Relaxed crystal structures

MnFe2Pd (P63/mmc), relaxed in r2SCAN:
{"group": "P6_3/mmc", "cell": {"a": 2.695, "c": 17.353}, "sites": [["Mn", "2b", 0, 0, 0.25], ["Fe", "4f", "1/3", "2/3", 0.1256], ["Pd", "2a", 0, 0, 0]]}

MnFe2Pd (P4mm), relaxed in r2SCAN:
{"group": "P4mm", "cell": {"a": 2.924, "c": 12.549}, "sites": [["Pd", "1a", 0, 0, 0], ["Mn", "1b", 0.5, 0.5, 0.1406], ["Pd", "1a", 0, 0, 0.2763], ["Mn", "1b", 0.5, 0.5, 0.4128], ["Fe", "1a", 0, 0, 0.5394], ["Fe", "1b", 0.5, 0.5, 0.6483], ["Fe", "1a", 0, 0, 0.7604], ["Fe", "1b", 0.5, 0.5, 0.8719]]}

MnFe2Pd (P4/mmm), relaxed in r2SCAN:
{"group": "P4/mmm", "cell": {"a": 4.052, "c": 12.959}, "sites": [["Mn", "1a", 0, 0, 0], ["Mn", "1c", 0.5, 0.5, 0], ["Pd", "4i", 0, 0.5, 0.14], ["Mn", "2g", 0, 0, 0.2686], ["Fe", "2h", 0.5, 0.5, 0.2766], ["Fe", "4i", 0, 0.5, 0.3899], ["Fe", "1b", 0, 0, 0.5], ["Fe", "1d", 0.5, 0.5, 0.5]]}

MnFe2Pd (I-4m2), relaxed in r2SCAN:
{"group": "I-4m2", "cell": {"a": 4.176, "c": 6.147}, "sites": [["Mn", "2a", 0, 0, 0], ["Fe", "2b", 0, 0, 0.5], ["Pd", "2c", 0, 0.5, 0.25], ["Fe", "2d", 0, 0.5, 0.75]]}

MnFe2Pd (P4/mmm), relaxed in r2SCAN:
{"group": "P4/mmm", "cell": {"a": 4.043, "c": 64.901}, "sites": [["Mn", "1a", 0, 0, 0], ["Mn", "1c", 0.5, 0.5, 0], ["Mn", "2g", 0, 0, 0.0557], ["Mn", "2h", 0.5, 0.5, 0.0557], ["Mn", "2g", 0, 0, 0.1114], ["Mn", "2h", 0.5, 0.5, 0.1114], ["Mn", "2g", 0, 0, 0.1671], ["Mn", "2h", 0.5, 0.5, 0.167], ["Mn", "2g", 0, 0, 0.2227], ["Mn", "2h", 0.5, 0.5, 0.223], ["Mn", "2g", 0, 0, 0.2766], ["Pd", "4i", 0, 0.5, 0.0278], ["Pd", "4i", 0, 0.5, 0.0835], ["Pd", "4i", 0, 0.5, 0.1391], ["Pd", "4i", 0, 0.5, 0.1947], ["Pd", "4i", 0, 0.5, 0.2505], ["Fe", "2h", 0.5, 0.5, 0.2779], ["Fe", "4i", 0, 0.5, 0.3008], ["Fe", "2g", 0, 0, 0.3228], ["Fe", "2h", 0.5, 0.5, 0.323], ["Fe", "4i", 0, 0.5, 0.345], ["Fe", "2g", 0, 0, 0.3673], ["Fe", "2h", 0.5, 0.5, 0.3672], ["Fe", "4i", 0, 0.5, 0.3893], ["Fe", "2g", 0, 0, 0.4114], ["Fe", "2h", 0.5, 0.5, 0.4114], ["Fe", "4i", 0, 0.5, 0.4336], ["Fe", "2g", 0, 0, 0.4557], ["Fe", "2h", 0.5, 0.5, 0.4557], ["Fe", "4i", 0, 0.5, 0.4778], ["Fe", "1b", 0, 0, 0.5], ["Fe", "1d", 0.5, 0.5, 0.5]]}

MnFe2Pd (P4/mmm), relaxed in r2SCAN:
{"group": "P4/mmm", "cell": {"a": 4.25, "c": 11.938}, "sites": [["Pd", "1a", 0, 0, 0], ["Pd", "1c", 0.5, 0.5, 0], ["Mn", "4i", 0, 0.5, 0.1365], ["Pd", "2g", 0, 0, 0.2624], ["Fe", "2h", 0.5, 0.5, 0.278], ["Fe", "4i", 0, 0.5, 0.3874], ["Fe", "1b", 0, 0, 0.5], ["Fe", "1d", 0.5, 0.5, 0.5]]}

MnFe2Pd (P4/mmm), relaxed in r2SCAN:
{"group": "P4/mmm", "cell": {"a": 4.165, "c": 6.188}, "sites": [["Pd", "2f", 0, 0.5, 0], ["Mn", "2g", 0, 0, 0.2589], ["Fe", "2h", 0.5, 0.5, 0.2732], ["Fe", "2e", 0, 0.5, 0.5]]}

MnFe2Pd (Pmma), relaxed in r2SCAN:
{"group": "Pmma", "cell": {"a": 4.196, "b": 3.069, "c": 16.75}, "sites": [["Mn", "2e", 0.25, 0, 0.0664], ["Mn", "2e", 0.25, 0, 0.7986], ["Fe", "2e", 0.25, 0, 0.3277], ["Fe", "2e", 0.25, 0, 0.5575], ["Fe", "2f", 0.25, 0.5, 0.4426], ["Fe", "2f", 0.25, 0.5, 0.67], ["Pd", "2f", 0.25, 0.5, 0.1988], ["Pd", "2f", 0.25, 0.5, 0.9333]]}

MnFe2Pd (P4/nmm), relaxed in r2SCAN:
{"group": "P4/nmm", "origin": 2, "cell": {"a": 4.041, "c": 51.984}, "sites": [["Mn", "2c", 0.25, 0.25, 0], ["Mn", "2c", 0.25, 0.25, 0.0696], ["Mn", "2c", 0.25, 0.25, 0.1391], ["Mn", "2c", 0.25, 0.25, 0.2088], ["Mn", "2c", 0.25, 0.25, 0.2759], ["Mn", "2c", 0.25, 0.25, 0.7911], ["Mn", "2c", 0.25, 0.25, 0.8609], ["Mn", "2c", 0.25, 0.25, 0.9304], ["Fe", "2c", 0.25, 0.25, 0.3338], ["Fe", "2c", 0.25, 0.25, 0.3894], ["Fe", "2c", 0.25, 0.25, 0.4446], ["Fe", "2c", 0.25, 0.25, 0.5], ["Fe", "2c", 0.25, 0.25, 0.5554], ["Fe", "2c", 0.25, 0.25, 0.6107], ["Fe", "2c", 0.25, 0.25, 0.666], ["Fe", "2c", 0.25, 0.25, 0.7222], ["Fe", "4f", 0.75, 0.25, 0.3062], ["Fe", "4f", 0.75, 0.25, 0.3615], ["Fe", "4f", 0.75, 0.25, 0.4169], ["Fe", "4f", 0.75, 0.25, 0.4723], ["Pd", "4f", 0.75, 0.25, 0.0347], ["Pd", "4f", 0.75, 0.25, 0.1042], ["Pd", "4f", 0.75, 0.25, 0.1736], ["Pd", "4f", 0.75, 0.25, 0.2435]]}
